Relaxed structures from a DFT study of Se on Si's site at the single Shockley stacking fault (4,2) on (0001) in SiC (P63mc)

They can include metastable forms and reference structures, such as a clean host or a free molecule. Learned potentials proposed many of the starting structures, and made any amorphous part.

A guest at one site (C144SeSi143), relaxed in r2SCAN:
288
Lattice="9.2357 -5.3322 0 0 10.6644 0 -1.5393 -0.8887 30.214" pbc="T T T"
Si 4.617 -2.665 0.008
Si 7.667 -2.632 0.03
Si 3.123 0.009 0.03
Si 6.158 0.001 0.003
Si 7.682 2.624 0.03
Si 1.569 2.701 0.03
Si 4.619 2.667 0.008
Si 0 5.331 0.008
Si 3.079 5.333 0.003
Si 6.113 5.341 0.03
Si 1.554 7.956 0.03
C 4.616 -2.664 1.901
C 7.691 -2.664 1.908
C 3.083 0.004 1.908
C 6.158 0 1.899
C 1.545 2.668 1.908
C 4.621 2.668 1.901
C 7.698 2.661 1.908
C 0 5.33 1.901
C 3.079 5.333 1.899
C 6.153 5.337 1.908
C 1.538 7.993 1.908
C 0 0 1.964
Si 6.155 -3.553 2.534
Si 1.522 -0.878 2.521
Si 4.619 -0.888 2.532
Si 7.697 -0.888 2.532
Si 0 1.758 2.521
Si 3.081 1.779 2.534
Si 6.157 1.778 2.532
Si 1.54 4.444 2.532
Si 4.618 4.444 2.532
Si 7.714 4.454 2.521
Si 0 7.107 2.534
Si 3.079 7.11 2.532
C 6.157 -3.554 4.418
C 1.547 -0.892 4.42
C 4.62 -0.889 4.417
C 7.697 -0.886 4.417
C 0 1.786 4.42
C 3.079 1.778 4.418
C 6.156 1.777 4.417
C 1.54 4.446 4.417
C 4.617 4.443 4.417
C 7.69 4.44 4.42
C 0 7.11 4.418
C 3.08 7.109 4.417
Si 7.7 -4.445 5.041
Si 3.079 -1.777 5.045
Si 6.158 -1.777 5.044
Si 1.537 0.888 5.041
Si 4.618 0.888 5.044
Si 7.696 0.89 5.044
Si 0 3.556 5.045
Si 3.078 3.555 5.044
Si 6.157 3.555 5.045
Si 1.54 6.222 5.044
Si 4.619 6.221 5.044
Si 0 8.891 5.041
C 7.697 -4.443 6.93
C 3.081 -1.778 6.932
C 6.158 -1.777 6.93
C 1.54 0.889 6.93
C 4.618 0.889 6.93
C 7.696 0.89 6.93
C 0 3.558 6.932
C 3.078 3.555 6.93
C 6.155 3.554 6.932
C 1.54 6.222 6.93
C 4.619 6.221 6.93
C 0 8.887 6.93
Si 4.619 -2.666 7.562
Si 7.698 -2.666 7.56
Si 0 0 7.56
Si 3.079 0 7.56
Si 6.158 0 7.561
Si 1.539 2.666 7.56
Si 4.617 2.666 7.562
Si 7.697 2.667 7.56
Si 0 5.334 7.562
Si 3.079 5.333 7.561
Si 6.158 5.332 7.56
Si 1.54 8 7.56
C 4.619 -2.666 9.454
C 7.697 -2.666 9.453
C 0 0 9.453
C 3.079 0 9.453
C 6.158 0 9.454
C 1.54 2.667 9.453
C 4.618 2.666 9.454
C 7.697 2.667 9.453
C 0 5.334 9.454
C 3.079 5.333 9.454
C 6.158 5.333 9.453
C 1.54 7.999 9.453
Si 7.697 -4.443 10.077
Si 3.079 -1.777 10.077
Si 6.158 -1.777 10.078
Si 1.54 0.889 10.077
Si 4.618 0.889 10.078
Si 7.697 0.89 10.078
Si 0 3.556 10.077
Si 3.079 3.555 10.078
Si 6.157 3.555 10.077
Si 1.54 6.222 10.078
Si 4.619 6.221 10.078
Si 0 8.888 10.077
C 7.697 -4.443 11.964
C 3.079 -1.777 11.965
C 6.158 -1.777 11.965
C 1.54 0.889 11.964
C 4.618 0.889 11.965
C 7.697 0.889 11.965
C 0 3.555 11.965
C 3.079 3.555 11.965
C 6.157 3.555 11.965
C 1.54 6.222 11.965
C 4.618 6.221 11.965
C 0 8.888 11.964
Si 6.158 -3.554 12.59
Si 1.54 -0.888 12.59
Si 4.618 -0.888 12.591
Si 7.697 -0.888 12.59
Si 0 1.778 12.59
Si 3.079 1.778 12.59
Si 6.158 1.778 12.591
Si 1.54 4.444 12.591
Si 4.618 4.444 12.591
Si 7.697 4.444 12.59
Si 0 7.11 12.59
Si 3.079 7.11 12.59
C 6.158 -3.554 14.478
C 1.54 -0.888 14.478
C 4.618 -0.888 14.478
C 7.697 -0.888 14.478
C 0 1.778 14.478
C 3.079 1.778 14.478
C 6.158 1.778 14.478
C 1.54 4.444 14.478
C 4.618 4.444 14.478
C 7.697 4.444 14.478
C 0 7.11 14.478
C 3.079 7.11 14.478
Si 4.618 -2.666 15.103
Si 7.697 -2.666 15.103
Si 0 0 15.103
Si 3.079 0 15.103
Si 6.158 0.001 15.103
Si 1.54 2.667 15.103
Si 4.618 2.667 15.103
Si 7.697 2.667 15.103
Si 0 5.333 15.103
Si 3.079 5.333 15.103
Si 6.158 5.333 15.103
Si 1.54 7.999 15.103
C 4.618 -2.666 16.991
C 7.697 -2.666 16.991
C 0 0 16.991
C 3.079 0 16.99
C 6.158 0.001 16.991
C 1.54 2.667 16.99
C 4.618 2.667 16.991
C 7.697 2.667 16.991
C 0 5.333 16.991
C 3.079 5.333 16.991
C 6.158 5.333 16.991
C 1.54 7.999 16.991
Si 7.697 -4.443 17.621
Si 3.079 -1.777 17.621
Si 6.158 -1.777 17.621
Si 1.54 0.889 17.621
Si 4.618 0.889 17.621
Si 7.697 0.889 17.621
Si 0 3.555 17.621
Si 3.079 3.555 17.621
Si 6.158 3.555 17.621
Si 1.54 6.221 17.621
Si 4.618 6.221 17.621
Si 0 8.888 17.621
C 7.697 -4.443 19.514
C 3.079 -1.777 19.513
C 6.158 -1.777 19.513
C 1.54 0.889 19.514
C 4.618 0.889 19.513
C 7.697 0.889 19.514
C 0 3.555 19.513
C 3.079 3.555 19.513
C 6.157 3.555 19.514
C 1.54 6.221 19.513
C 4.618 6.221 19.514
C 0.001 8.887 19.514
Si 4.618 -2.665 20.137
Si 7.697 -2.665 20.137
Si 0 0 20.138
Si 3.079 0 20.137
Si 6.157 0 20.137
Si 1.539 2.667 20.137
Si 4.618 2.666 20.137
Si 7.697 2.667 20.138
Si 0.001 5.333 20.137
Si 3.079 5.332 20.137
Si 6.158 5.333 20.138
Si 1.54 7.999 20.137
C 4.619 -2.665 22.023
C 7.697 -2.664 22.023
C 0 0 22.025
C 3.079 0 22.023
C 6.157 0.001 22.023
C 1.539 2.667 22.023
C 4.617 2.666 22.023
C 7.697 2.667 22.025
C 0.001 5.333 22.023
C 3.079 5.332 22.023
C 6.158 5.333 22.025
C 1.541 7.998 22.023
Si 6.158 -3.553 22.654
Si 1.541 -0.889 22.654
Si 4.618 -0.888 22.656
Si 7.697 -0.886 22.653
Si 0 1.779 22.654
Si 3.077 1.777 22.653
Si 6.156 1.777 22.654
Si 1.54 4.444 22.656
Si 4.617 4.443 22.654
Si 7.697 4.444 22.657
Si 0.001 7.11 22.654
Si 3.081 7.109 22.653
C 6.159 -3.552 24.546
C 1.541 -0.891 24.546
C 7.697 -0.882 24.545
C -0.001 1.781 24.546
C 3.074 1.775 24.545
C 6.155 1.777 24.546
C 4.616 4.442 24.546
C 0.003 7.11 24.546
C 3.084 7.107 24.545
C 4.618 -0.888 24.551
C 1.54 4.444 24.551
C 7.697 4.444 24.553
Si 4.62 -2.666 25.175
Si 7.697 -2.657 25.165
Si 0.006 0.004 25.169
Si 3.078 -0.001 25.175
Si 6.157 0.002 25.175
Si 1.538 2.666 25.175
Si 4.611 2.662 25.165
Si 7.697 2.66 25.169
Si 0 5.334 25.175
Si 3.08 5.332 25.175
Si 6.152 5.336 25.169
Si 1.547 7.995 25.165
C 7.697 -2.652 27.047
C 4.607 2.66 27.047
C 1.551 7.992 27.047
C 4.619 -2.665 27.066
C 0.014 0.008 27.057
C 3.079 -0.001 27.066
C 6.156 0.001 27.066
C 1.538 2.667 27.066
C 7.697 2.651 27.057
C 0.002 5.333 27.066
C 3.079 5.331 27.066
C 6.144 5.34 27.057
Si 7.697 -4.437 27.653
Si 3.081 -1.778 27.688
Si 6.157 -1.775 27.688
Si 1.544 0.892 27.69
Si 4.616 0.888 27.688
Si 7.697 0.884 27.69
Si 0 3.557 27.688
Si 3.077 3.554 27.688
Si 6.152 3.552 27.653
Si 1.541 6.22 27.688
Si 4.614 6.224 27.69
Si 0.006 8.884 27.653
C 7.697 -4.267 29.554
C 3.091 -1.781 29.581
C 6.155 -1.764 29.581
C 1.536 0.887 29.587
C 4.608 0.881 29.581
C 7.697 0.893 29.587
C 6.005 3.467 29.554
C 0.003 3.568 29.581
C 3.067 3.551 29.581
C 1.55 6.213 29.581
C 4.621 6.22 29.587
C 0.153 8.799 29.554
Se 7.697 4.444 29.681

A guest at one site (C144SeSi143), relaxed in r2SCAN:
288
Lattice="9.2357 -5.3322 0 0 10.6644 0 -1.5393 -0.8887 30.214" pbc="T T T"
Si 4.619 -2.667 -0.001
Si 7.652 -2.642 -0.001
Si 3.112 0.014 0.004
Si 1.568 2.688 0.004
Si 0 5.334 -0.001
Si 1.538 7.948 -0.001
Se 0.468 0.271 0.171
C 4.62 -2.667 1.897
C 7.697 -2.667 1.896
C 3.09 -0.007 1.901
C 6.161 -0.001 1.896
C 1.539 2.68 1.901
C 4.618 2.666 1.889
C 7.695 2.663 1.89
C 0 5.335 1.897
C 3.079 5.336 1.896
C 6.153 5.333 1.89
C 1.539 8 1.896
C 0 0 2.036
Si 6.156 -3.561 2.521
Si 4.63 -0.893 2.526
Si 7.698 -0.883 2.522
Si 3.081 1.779 2.518
Si 6.156 1.777 2.515
Si 4.616 4.443 2.515
Si 7.658 4.422 2.524
Si 1.541 4.456 2.526
Si -0.006 7.112 2.521
Si 3.084 7.108 2.522
Si 1.582 -0.909 2.572
Si 0.004 1.824 2.572
C 6.159 -3.555 4.411
C 1.548 -0.893 4.439
C 4.622 -0.89 4.416
C 7.698 -0.887 4.413
C 0 1.787 4.439
C 3.079 1.778 4.41
C 6.157 1.778 4.409
C 1.54 4.449 4.416
C 4.618 4.443 4.409
C 7.695 4.443 4.417
C 0 7.111 4.411
C 3.081 7.111 4.413
Si 7.692 -4.444 5.046
Si 6.161 -1.778 5.041
Si 4.62 0.889 5.038
Si 7.696 0.891 5.038
Si 3.08 3.557 5.038
Si 6.154 3.553 5.041
Si 1.54 6.225 5.041
Si 4.619 6.219 5.038
Si -0.003 8.884 5.046
Si 3.09 -1.782 5.053
Si 1.546 0.893 5.05
Si 0.001 3.568 5.053
C 7.696 -4.444 6.93
C 3.083 -1.778 6.935
C 6.159 -1.778 6.928
C 1.541 0.89 6.933
C 4.618 0.889 6.927
C 7.697 0.89 6.927
C 0.001 3.559 6.935
C 3.079 3.555 6.927
C 6.156 3.554 6.928
C 1.54 6.223 6.928
C 4.619 6.221 6.927
C 0 8.887 6.93
Si 4.621 -2.667 7.562
Si 7.697 -2.665 7.562
Si 0 0 7.561
Si 3.081 0 7.562
Si 6.158 0 7.559
Si 1.541 2.669 7.562
Si 4.618 2.666 7.56
Si 7.695 2.666 7.56
Si 0 5.336 7.562
Si 3.079 5.333 7.559
Si 6.157 5.332 7.56
Si 1.54 7.999 7.562
C 4.619 -2.667 9.454
C 7.697 -2.666 9.453
C 0 0 9.453
C 3.079 0 9.453
C 6.157 0 9.452
C 1.54 2.667 9.453
C 4.617 2.666 9.452
C 7.696 2.666 9.452
C 0 5.334 9.454
C 3.079 5.333 9.452
C 6.157 5.332 9.452
C 1.539 7.999 9.453
Si 7.696 -4.443 10.078
Si 3.079 -1.777 10.078
Si 6.158 -1.777 10.078
Si 1.54 0.889 10.078
Si 4.618 0.889 10.078
Si 7.696 0.889 10.078
Si 0 3.556 10.078
Si 3.079 3.555 10.078
Si 6.157 3.555 10.077
Si 1.54 6.221 10.078
Si 4.618 6.221 10.078
Si 0 8.887 10.078
C 7.696 -4.444 11.964
C 3.078 -1.777 11.964
C 6.157 -1.777 11.964
C 1.539 0.889 11.964
C 4.618 0.889 11.964
C 7.696 0.889 11.964
C 0 3.555 11.964
C 3.078 3.555 11.964
C 6.157 3.555 11.964
C 1.539 6.221 11.964
C 4.617 6.221 11.964
C -0.001 8.887 11.964
Si 6.157 -3.555 12.591
Si 1.539 -0.889 12.591
Si 4.617 -0.889 12.591
Si 7.696 -0.889 12.591
Si -0.001 1.777 12.591
Si 3.078 1.777 12.591
Si 6.157 1.777 12.591
Si 1.539 4.443 12.591
Si 4.617 4.443 12.591
Si 7.696 4.443 12.591
Si -0.001 7.11 12.591
Si 3.078 7.11 12.591
C 6.156 -3.555 14.477
C 1.538 -0.889 14.477
C 4.617 -0.889 14.478
C 7.695 -0.889 14.478
C -0.001 1.777 14.477
C 3.078 1.777 14.477
C 6.156 1.777 14.478
C 1.538 4.443 14.478
C 4.617 4.443 14.478
C 7.695 4.443 14.477
C -0.001 7.109 14.477
C 3.078 7.109 14.478
Si 4.617 -2.666 15.104
Si 7.695 -2.667 15.104
Si -0.001 0 15.104
Si 3.077 0 15.104
Si 6.156 0 15.104
Si 1.538 2.666 15.104
Si 4.617 2.666 15.104
Si 7.695 2.666 15.104
Si -0.001 5.332 15.104
Si 3.077 5.332 15.104
Si 6.156 5.332 15.104
Si 1.538 7.998 15.104
C 4.616 -2.667 16.99
C 7.695 -2.667 16.99
C -0.002 -0.001 16.99
C 3.077 -0.001 16.99
C 6.156 -0.001 16.99
C 1.538 2.665 16.99
C 4.616 2.665 16.99
C 7.695 2.665 16.99
C -0.002 5.332 16.99
C 3.077 5.332 16.99
C 6.156 5.332 16.99
C 1.538 7.998 16.99
Si 7.695 -4.444 17.621
Si 3.077 -1.778 17.621
Si 6.155 -1.778 17.621
Si 1.538 0.888 17.621
Si 4.616 0.888 17.621
Si 7.695 0.888 17.621
Si -0.002 3.554 17.621
Si 3.077 3.554 17.621
Si 6.155 3.554 17.621
Si 1.538 6.22 17.621
Si 4.616 6.22 17.621
Si -0.002 8.886 17.621
C 7.694 -4.444 19.513
C 3.076 -1.779 19.513
C 6.155 -1.779 19.513
C 1.537 0.888 19.513
C 4.615 0.888 19.513
C 7.694 0.888 19.513
C -0.002 3.554 19.513
C 3.076 3.554 19.513
C 6.155 3.554 19.513
C 1.537 6.22 19.513
C 4.616 6.22 19.513
C -0.002 8.886 19.513
Si 4.616 -2.667 20.138
Si 7.694 -2.667 20.138
Si -0.002 -0.001 20.138
Si 3.076 -0.001 20.138
Si 6.155 -0.001 20.137
Si 1.537 2.665 20.138
Si 4.615 2.665 20.137
Si 7.694 2.665 20.138
Si -0.002 5.331 20.138
Si 3.076 5.331 20.137
Si 6.155 5.331 20.138
Si 1.537 7.997 20.138
C 4.616 -2.667 22.023
C 7.694 -2.667 22.024
C -0.003 -0.001 22.023
C 3.076 -0.002 22.023
C 6.154 -0.002 22.022
C 1.536 2.665 22.023
C 4.614 2.664 22.022
C 7.693 2.664 22.023
C -0.002 5.331 22.023
C 3.075 5.331 22.022
C 6.154 5.331 22.023
C 1.537 7.997 22.024
Si 6.154 -3.556 22.656
Si 1.537 -0.89 22.655
Si 4.615 -0.89 22.656
Si 7.694 -0.888 22.655
Si -0.003 1.776 22.655
Si 3.074 1.775 22.655
Si 6.153 1.775 22.655
Si 1.537 4.443 22.656
Si 4.614 4.441 22.655
Si 7.693 4.442 22.655
Si -0.003 7.108 22.656
Si 3.077 7.107 22.655
C 6.155 -3.557 24.548
C 1.536 -0.891 24.547
C 4.615 -0.891 24.549
C 7.693 -0.886 24.546
C -0.003 1.776 24.547
C 3.072 1.774 24.544
C 6.151 1.775 24.545
C 1.536 4.443 24.549
C 4.612 4.44 24.545
C 7.692 4.441 24.547
C -0.003 7.11 24.548
C 3.08 7.106 24.546
Si 4.617 -2.668 25.175
Si 7.694 -2.661 25.166
Si -0.004 -0.002 25.168
Si 3.076 -0.002 25.174
Si 6.153 0 25.175
Si 1.536 2.665 25.174
Si 4.61 2.662 25.173
Si 7.687 2.663 25.171
Si -0.002 5.333 25.175
Si 3.077 5.329 25.175
Si 6.15 5.326 25.171
Si 1.542 7.995 25.166
C 4.609 2.661 27.049
C 4.619 -2.668 27.063
C 7.697 -2.654 27.052
C -0.006 -0.003 27.064
C 3.076 -0.003 27.061
C 6.155 0.001 27.064
C 1.535 2.666 27.061
C 7.686 2.662 27.056
C -0.001 5.335 27.063
C 3.078 5.33 27.064
C 6.148 5.326 27.056
C 1.55 7.993 27.052
Si 7.676 -4.436 27.637
Si -0.004 8.866 27.637
Si 3.083 -1.777 27.692
Si 6.155 -1.774 27.689
Si 1.543 0.891 27.686
Si 4.614 0.892 27.692
Si 7.694 0.891 27.693
Si 6.147 3.549 27.714
Si 0.002 3.559 27.692
Si 3.079 3.55 27.692
Si 1.541 6.218 27.689
Si 4.618 6.218 27.693
C 7.669 -4.285 29.504
C 6.082 3.512 29.548
C 0.123 8.785 29.504
C 3.1 -1.781 29.582
C 6.157 -1.766 29.581
C 1.553 0.897 29.567
C 4.615 0.877 29.581
C 7.689 0.885 29.583
C 0.007 3.575 29.582
C 3.067 3.559 29.581
C 1.549 6.216 29.581
C 4.611 6.217 29.583
Si 4.622 -0.883 30.21
Si 3.089 1.784 30.2
Si 6.15 1.801 30.197
Si 1.546 4.445 30.21
Si 4.634 4.426 30.197

A guest at one site (C144SeSi143), relaxed in r2SCAN:
288
Lattice="9.2357 -5.3322 0 0 10.6644 0 -1.5393 -0.8887 30.214" pbc="T T T"
Si 4.618 -2.666 -0.001
Si 7.671 -2.607 0.012
Si 3.141 -0.008 0.012
Si 6.158 0.002 -0.003
Si 7.661 2.616 0.013
Si 1.563 2.724 0.012
Si 4.618 2.666 -0.001
Si 0 5.333 -0.001
Si 3.08 5.332 -0.003
Si 6.095 5.327 0.013
Si 1.578 7.947 0.012
C 4.616 -2.665 1.898
C 7.687 -2.655 1.899
C -0.001 0 1.9
C 3.092 0.002 1.899
C 6.157 0.001 1.897
C 1.548 2.677 1.899
C 4.62 2.667 1.898
C 7.692 2.654 1.9
C 0 5.33 1.898
C 3.079 5.332 1.897
C 6.144 5.335 1.9
C 1.545 7.985 1.899
Si 6.152 -3.551 2.523
Si 1.566 -0.904 2.502
Si 4.625 -0.89 2.526
Si 7.694 -0.881 2.526
Si 0 1.809 2.502
Si 3.083 1.78 2.523
Si 6.152 1.772 2.526
Si 4.61 4.442 2.526
Si 7.67 4.428 2.503
Si 1.541 4.451 2.526
Si 0 7.104 2.523
Si 3.084 7.104 2.526
C 6.156 -3.554 4.411
C 1.536 -0.887 4.394
C 4.619 -0.889 4.413
C 7.696 -0.887 4.413
C 0 1.774 4.394
C 3.08 1.778 4.41
C 6.156 1.777 4.413
C 1.54 4.445 4.413
C 4.616 4.443 4.413
C 7.699 4.445 4.395
C 0 7.109 4.411
C 3.08 7.109 4.413
Si 7.696 -4.443 5.029
Si 3.08 -1.778 5.034
Si 6.158 -1.777 5.04
Si 1.54 0.889 5.028
Si 4.618 0.889 5.039
Si 7.696 0.889 5.04
Si 0 3.556 5.034
Si 3.078 3.555 5.039
Si 6.156 3.554 5.034
Si 1.54 6.221 5.039
Si 4.618 6.221 5.04
Si 0 8.886 5.029
C 7.698 -4.444 6.918
C 3.076 -1.776 6.922
C 6.157 -1.777 6.926
C 1.538 0.888 6.918
C 4.618 0.889 6.926
C 7.697 0.889 6.926
C 0 3.553 6.922
C 3.079 3.555 6.926
C 6.159 3.556 6.922
C 1.539 6.221 6.926
C 4.618 6.221 6.926
C 0 8.888 6.918
Si 4.617 -2.665 7.556
Si 7.696 -2.667 7.555
Si 0 0 7.553
Si 3.078 0.001 7.555
Si 6.157 0 7.558
Si 1.539 2.665 7.555
Si 4.619 2.667 7.556
Si 7.698 2.667 7.555
Si 0 5.331 7.556
Si 3.079 5.332 7.558
Si 6.158 5.333 7.555
Si 1.538 7.999 7.555
C 4.617 -2.665 9.449
C 7.697 -2.666 9.449
C 0 0 9.447
C 3.078 0.001 9.449
C 1.539 2.666 9.449
C 4.619 2.667 9.449
C 7.697 2.667 9.449
C 0 5.332 9.449
C 6.158 5.333 9.449
C 1.539 7.999 9.449
C 6.157 0 9.45
C 3.079 5.333 9.45
Si 7.697 -4.443 10.075
Si 3.078 -1.777 10.075
Si 6.157 -1.777 10.075
Si 1.539 0.889 10.075
Si 4.618 0.889 10.075
Si 7.697 0.889 10.075
Si 0 3.554 10.075
Si 3.079 3.555 10.075
Si 6.158 3.556 10.075
Si 1.539 6.221 10.075
Si 4.618 6.221 10.075
Si 0 8.888 10.075
C 7.697 -4.443 11.963
C 3.079 -1.777 11.963
C 6.157 -1.777 11.963
C 1.539 0.889 11.963
C 4.618 0.889 11.963
C 7.697 0.889 11.963
C 0 3.555 11.963
C 3.079 3.555 11.963
C 6.158 3.555 11.963
C 1.539 6.221 11.963
C 4.618 6.221 11.963
C 0 8.888 11.963
Si 6.158 -3.555 12.591
Si 1.539 -0.888 12.591
Si 4.618 -0.888 12.591
Si 7.697 -0.888 12.591
Si 0 1.778 12.591
Si 3.079 1.778 12.591
Si 6.157 1.778 12.591
Si 1.54 4.444 12.591
Si 4.618 4.444 12.591
Si 7.697 4.444 12.591
Si 0 7.11 12.591
Si 3.079 7.11 12.591
C 6.158 -3.554 14.479
C 1.54 -0.888 14.479
C 4.618 -0.888 14.479
C 7.697 -0.888 14.479
C 0 1.778 14.479
C 3.079 1.778 14.479
C 6.157 1.778 14.479
C 1.54 4.444 14.479
C 4.618 4.444 14.479
C 7.697 4.444 14.479
C 0 7.11 14.479
C 3.079 7.11 14.479
Si 4.618 -2.666 15.106
Si 7.697 -2.666 15.106
Si 0 0 15.106
Si 3.079 0 15.106
Si 6.157 0 15.106
Si 1.54 2.667 15.106
Si 4.618 2.667 15.106
Si 7.697 2.667 15.106
Si 0 5.333 15.106
Si 3.079 5.333 15.106
Si 6.158 5.333 15.106
Si 1.54 7.999 15.106
C 4.618 -2.666 16.994
C 7.697 -2.666 16.994
C 0 0 16.994
C 3.079 0 16.994
C 6.158 0.001 16.994
C 1.54 2.667 16.994
C 4.618 2.667 16.994
C 7.697 2.667 16.994
C 0 5.333 16.994
C 3.079 5.333 16.994
C 6.158 5.333 16.994
C 1.54 7.999 16.994
Si 7.697 -4.443 17.627
Si 3.079 -1.777 17.626
Si 6.158 -1.777 17.626
Si 1.54 0.889 17.627
Si 4.618 0.889 17.626
Si 7.697 0.889 17.627
Si 0 3.555 17.626
Si 3.079 3.555 17.626
Si 6.158 3.555 17.627
Si 1.54 6.221 17.626
Si 4.619 6.221 17.627
Si 0 8.887 17.627
C 7.697 -4.443 19.52
C 3.079 -1.777 19.52
C 6.158 -1.777 19.52
C 1.539 0.889 19.52
C 4.618 0.889 19.52
C 7.697 0.89 19.52
C 0 3.556 19.52
C 3.079 3.555 19.52
C 6.158 3.555 19.52
C 1.54 6.222 19.52
C 4.619 6.221 19.52
C 0.001 8.888 19.52
Si 4.619 -2.666 20.145
Si 7.697 -2.666 20.146
Si 0 0 20.146
Si 3.079 0 20.145
Si 6.157 0.001 20.145
Si 1.539 2.667 20.145
Si 4.618 2.667 20.146
Si 7.697 2.667 20.146
Si 0.001 5.333 20.145
Si 3.08 5.332 20.145
Si 6.158 5.332 20.146
Si 1.54 7.999 20.146
C 4.62 -2.666 22.032
C 7.697 -2.665 22.034
C 0 0 22.034
C 3.078 -0.001 22.032
C 6.157 0.002 22.032
C 1.538 2.667 22.032
C 4.618 2.667 22.034
C 7.697 2.668 22.034
C 0.001 5.334 22.032
C 3.08 5.332 22.032
C 6.159 5.332 22.034
C 1.54 7.999 22.034
Si 6.158 -3.556 22.667
Si 1.539 -0.888 22.667
Si 4.618 -0.888 22.665
Si 7.697 -0.886 22.663
Si 0 1.777 22.667
Si 3.077 1.777 22.663
Si 6.159 1.779 22.667
Si 1.54 4.444 22.665
Si 4.62 4.444 22.667
Si 7.697 4.444 22.67
Si 0 7.111 22.667
Si 3.081 7.109 22.663
C 6.16 -3.556 24.561
C 1.537 -0.889 24.562
C 4.619 -0.888 24.559
C 7.697 -0.882 24.553
C -0.001 1.776 24.562
C 3.074 1.775 24.553
C 6.159 1.781 24.561
C 1.54 4.444 24.559
C 4.621 4.443 24.561
C 7.697 4.444 24.567
C 0 7.113 24.561
C 3.084 7.107 24.553
Si 4.621 -2.667 25.184
Si 7.697 -2.657 25.177
Si -0.001 -0.001 25.196
Si 3.077 -0.001 25.184
Si 6.158 0.003 25.184
Si 1.538 2.665 25.184
Si 4.611 2.663 25.177
Si 7.697 2.669 25.195
Si 0.001 5.336 25.184
Si 3.082 5.331 25.184
Si 6.16 5.332 25.195
Si 1.548 7.995 25.177
C 4.625 -2.668 27.07
C 7.697 -2.643 27.056
C -0.005 -0.002 27.098
C 3.074 -0.004 27.07
C 6.156 0.008 27.07
C 1.533 2.664 27.07
C 4.6 2.656 27.057
C 7.697 2.672 27.097
C 0.002 5.34 27.07
C 3.085 5.328 27.07
C 6.163 5.33 27.097
C 1.56 7.988 27.056
Si 7.696 -4.404 27.691
Si 3.091 -1.781 27.698
Si 6.155 -1.765 27.698
Si 1.541 0.89 27.707
Si 4.609 0.882 27.698
Si 7.697 0.887 27.707
Si 6.126 3.537 27.69
Si 0.003 3.567 27.698
Si 3.068 3.551 27.698
Si 1.549 6.213 27.698
Si 4.617 6.223 27.707
Si 0.034 8.868 27.691
C 7.694 -4.176 29.566
C 3.116 -1.784 29.582
C 6.144 -1.74 29.582
C 1.537 0.887 29.594
C 4.595 0.862 29.583
C 7.697 0.891 29.594
C 5.934 3.426 29.569
C 3.044 3.548 29.583
C 0.013 3.591 29.582
C 1.565 6.192 29.582
C 4.62 6.22 29.594
C 0.231 8.752 29.566
Se 7.696 4.444 30.08
